Relaxed structures: Fm-3m Pt(111) on Pnma IrGe(011)

12 cells of Pt(111) on 2 of IrGe(011), with [10-1] along [100]; the film is strained by −0.1% and −0.5% in the plane and +0.6% along its normal. The learned potential PET-MAD placed the film on the substrate, for up to three pairs of terminations. DFT then relaxed up to 6 Å on each side of the interface, with the rest of the substrate held and the rest of the film rigid, and the same atoms of each slab alone.

The interface (Ge32Ir32Pt72), relaxed in r2SCAN+rVV10:
136
Lattice="5.5598 0 0 0 14.3844 0 0 0 38.4" pbc="T T F"
Ge 1.787 0.147 7.093
Ge 0.987 3.742 7.097
Ge 1.787 7.339 7.093
Ge 0.987 10.934 7.097
Ir 2.807 2.227 7.828
Ir 5.53 5.827 7.826
Ir 2.807 9.419 7.828
Ir 5.53 13.019 7.826
Ir 0.039 1.685 7.992
Ir 2.739 5.284 7.987
Ir 0.039 8.877 7.992
Ir 2.739 12.476 7.987
Ge 3.849 0.164 8.875
Ge 4.484 3.762 8.872
Ge 3.849 7.356 8.875
Ge 4.484 10.954 8.872
Ge 1.672 1.913 9.955
Ge 1.108 5.513 9.952
Ge 1.672 9.105 9.955
Ge 1.108 12.705 9.952
Ir 5.558 0.345 10.849
Ir 2.778 3.94 10.849
Ir 5.558 7.537 10.849
Ir 2.778 11.132 10.849
Ir 5.553 3.509 11.105
Ir 2.785 7.103 11.109
Ir 5.553 10.701 11.105
Ir 2.785 14.295 11.109
Ge 3.842 1.949 11.992
Ge 4.497 5.545 11.992
Ge 3.842 9.141 11.992
Ge 4.497 12.737 11.992
Ge 1.066 0.114 13.043
Ge 1.708 3.695 13.037
Ge 1.716 10.86 13.046
Ge 1.06 7.269 13.053
Ir 5.535 2.161 13.948
Ir 2.786 5.719 13.942
Ir 2.774 12.908 13.912
Ir 5.553 9.344 13.963
Ir 2.76 1.702 14.185
Ir 5.556 5.268 14.208
Ir 2.772 8.864 14.212
Ir 0.011 12.462 14.273
Ge 4.444 0.14 15.009
Ge 3.819 3.73 15.144
Ge 4.501 7.324 15.087
Ge 3.87 10.891 15.131
Ge 1.107 1.939 16.122
Ge 1.731 5.469 16.132
Ge 1.756 12.599 16.129
Ge 1.081 9.214 16.173
Ir 2.836 0.395 16.955
Ir 5.54 4 17.036
Ir 2.771 7.576 17.008
Ir 0.115 14.158 17.079
Ir 0.096 7.06 17.229
Ir 2.839 10.684 17.343
Ir 2.698 3.42 17.388
Ir 0.199 11.168 17.64
Ge 4.605 1.87 17.835
Ge 3.854 5.563 17.936
Ge 4.532 9.038 18.016
Ge 3.818 12.815 17.961
Pt 1.738 7.081 19.643
Pt 0.291 4.624 19.748
Pt 1.694 2.284 19.811
Pt 1.745 11.907 19.804
Pt 0.327 14.311 19.817
Pt 3.035 14.317 19.799
Pt 3.006 4.616 19.945
Pt 4.532 7.06 19.89
Pt 0.395 9.505 19.935
Pt 3.077 9.48 19.958
Pt 4.544 11.868 20.037
Pt 4.479 2.268 20.126
Pt 1.718 0.7 22.181
Pt 0.351 3.097 22.248
Pt 1.688 5.498 22.15
Pt 4.494 5.47 22.187
Pt 3.108 7.839 22.168
Pt 0.353 7.873 22.158
Pt 1.734 10.276 22.242
Pt 0.368 12.677 22.206
Pt 3.105 12.67 22.184
Pt 4.496 0.646 22.263
Pt 3.087 3.092 22.291
Pt 4.503 10.242 22.276
Pt 0.336 1.484 24.506
Pt 3.103 1.48 24.51
Pt 1.713 3.907 24.515
Pt 4.504 3.899 24.502
Pt 0.331 6.287 24.46
Pt 3.106 6.278 24.475
Pt 1.724 8.663 24.477
Pt 4.501 8.655 24.5
Pt 0.335 11.07 24.503
Pt 3.113 11.074 24.511
Pt 1.724 13.47 24.472
Pt 4.501 13.459 24.489
Pt 1.719 2.299 26.756
Pt 4.498 2.299 26.756
Pt 0.329 4.696 26.756
Pt 3.108 4.696 26.756
Pt 1.719 7.093 26.756
Pt 4.498 7.093 26.756
Pt 0.329 9.491 26.756
Pt 3.108 9.491 26.756
Pt 1.719 11.888 26.756
Pt 4.498 11.888 26.756
Pt 0.329 14.286 26.756
Pt 3.108 14.286 26.756
Pt 1.719 0.699 29.018
Pt 4.499 0.699 29.018
Pt 0.329 3.097 29.018
Pt 3.109 3.097 29.018
Pt 1.719 5.494 29.018
Pt 4.499 5.494 29.018
Pt 0.329 7.892 29.018
Pt 3.109 7.892 29.018
Pt 1.719 10.289 29.018
Pt 4.499 10.289 29.018
Pt 0.329 12.686 29.018
Pt 3.109 12.686 29.018
Pt 0.33 1.494 31.318
Pt 3.11 1.494 31.318
Pt 1.72 3.891 31.318
Pt 4.5 3.891 31.318
Pt 0.33 6.289 31.318
Pt 3.11 6.289 31.318
Pt 1.72 8.686 31.318
Pt 4.5 8.686 31.318
Pt 0.33 11.084 31.318
Pt 3.11 11.084 31.318
Pt 1.72 13.481 31.318
Pt 4.5 13.481 31.318

The strained slab of Fm-3m Pt(111) alone (Pt72), relaxed in r2SCAN+rVV10:
72
Lattice="5.5598 0 0 0 14.3844 0 0 0 25.6" pbc="T T F"
Pt 1.724 2.298 7.109
Pt 4.504 2.297 7.108
Pt 0.335 4.695 7.109
Pt 3.115 4.695 7.109
Pt 1.726 7.094 7.109
Pt 4.506 7.093 7.109
Pt 0.336 9.491 7.108
Pt 3.116 9.491 7.108
Pt 1.726 11.889 7.108
Pt 4.506 11.887 7.108
Pt 0.334 14.285 7.108
Pt 3.114 14.284 7.109
Pt 1.726 0.691 9.409
Pt 4.506 0.691 9.408
Pt 0.337 3.089 9.41
Pt 3.116 3.088 9.409
Pt 1.726 5.486 9.409
Pt 4.506 5.486 9.409
Pt 0.337 7.884 9.408
Pt 3.117 7.883 9.409
Pt 1.727 10.281 9.408
Pt 4.506 10.281 9.409
Pt 0.336 12.678 9.409
Pt 3.116 12.678 9.409
Pt 0.339 1.485 11.669
Pt 3.118 1.485 11.669
Pt 1.729 3.883 11.67
Pt 4.508 3.883 11.669
Pt 0.338 6.28 11.669
Pt 3.118 6.28 11.67
Pt 1.728 8.678 11.669
Pt 4.508 8.677 11.669
Pt 0.338 11.075 11.669
Pt 3.118 11.075 11.67
Pt 1.728 13.472 11.669
Pt 4.508 13.472 11.669
Pt 1.733 2.282 13.93
Pt 4.513 2.282 13.93
Pt 0.343 4.679 13.93
Pt 3.123 4.679 13.93
Pt 1.733 7.077 13.93
Pt 4.513 7.077 13.93
Pt 0.343 9.474 13.93
Pt 3.123 9.474 13.93
Pt 1.733 11.871 13.93
Pt 4.513 11.871 13.93
Pt 0.343 14.269 13.93
Pt 3.123 14.269 13.93
Pt 1.734 0.683 16.192
Pt 4.514 0.683 16.192
Pt 0.344 3.08 16.192
Pt 3.124 3.08 16.192
Pt 1.734 5.477 16.192
Pt 4.514 5.477 16.192
Pt 0.344 7.875 16.192
Pt 3.124 7.875 16.192
Pt 1.734 10.272 16.192
Pt 4.514 10.272 16.192
Pt 0.344 12.67 16.192
Pt 3.124 12.67 16.192
Pt 0.345 1.477 18.492
Pt 3.124 1.477 18.492
Pt 1.735 3.874 18.492
Pt 4.514 3.874 18.492
Pt 0.345 6.272 18.492
Pt 3.124 6.272 18.492
Pt 1.735 8.669 18.492
Pt 4.514 8.669 18.492
Pt 0.345 11.067 18.492
Pt 3.124 11.067 18.492
Pt 1.735 13.464 18.492
Pt 4.514 13.464 18.492
